Relaxed structures: FrK2Ag3Sb2

In FrK2Ag3Sb2, every Ag atom was replaced by Cu, Au or Hg. Each began in the structure of FrK2Ag3Sb2, and the atoms and the lattice relaxed within its symmetry.

FrK2Ag3Sb2 (R-3m), relaxed in r2SCAN (VASP):
{"group": "R-3m", "cell": {"a": 6.31, "c": 23.193}, "sites": [["Ag", "9d", 0, 0.5, 0.5], ["Fr", "3a", 0, 0, 0], ["K", "6c", 0, 0, 0.414], ["Sb", "6c", 0, 0, 0.2533]]}

FrK2Cu3Sb2 (R-3m), relaxed in PBEsol (VASP):
{"group": "R-3m", "cell": {"a": 6.067, "c": 21.986}, "sites": [["Cu", "9d", 0, 0.5, 0.5], ["Fr", "3a", 0, 0, 0], ["K", "6c", 0, 0, 0.4165], ["Sb", "6c", 0, 0, 0.2482]]}

FrK2Au3Sb2 (R-3m), relaxed in PBEsol (VASP):
{"group": "R-3m", "cell": {"a": 6.283, "c": 21.877}, "sites": [["Au", "9d", 0, 0.5, 0.5], ["Fr", "3a", 0, 0, 0], ["K", "6c", 0, 0, 0.4201], ["Sb", "6c", 0, 0, 0.2557]]}

FrK2Hg3Sb2 (R-3m), relaxed in PBEsol (VASP):
{"group": "R-3m", "cell": {"a": 6.269, "c": 23.288}, "sites": [["Fr", "3a", 0, 0, 0], ["Hg", "9d", 0, 0.5, 0.5], ["K", "6c", 0, 0, 0.4163], ["Sb", "6c", 0, 0, 0.2658]]}

FrK2Au3Sb2 (R-3m), held on the lattice of FrK2Ag3Sb2, relaxed in r2SCAN (VASP):
{"group": "R-3m", "cell": {"a": 6.314, "c": 23.203}, "sites": [["Au", "9d", 0, 0.5, 0.5], ["Fr", "3a", 0, 0, 0], ["K", "6c", 0, 0, 0.4216], ["Sb", "6c", 0, 0, 0.2515]]}

FrK2Au3Sb2 (R-3m), held on the lattice of FrK2Ag3Sb2, relaxed in PBEsol (VASP):
{"group": "R-3m", "cell": {"a": 6.214, "c": 22.826}, "sites": [["Au", "9d", 0, 0.5, 0.5], ["Fr", "3a", 0, 0, 0], ["K", "6c", 0, 0, 0.4209], ["Sb", "6c", 0, 0, 0.2535]]}
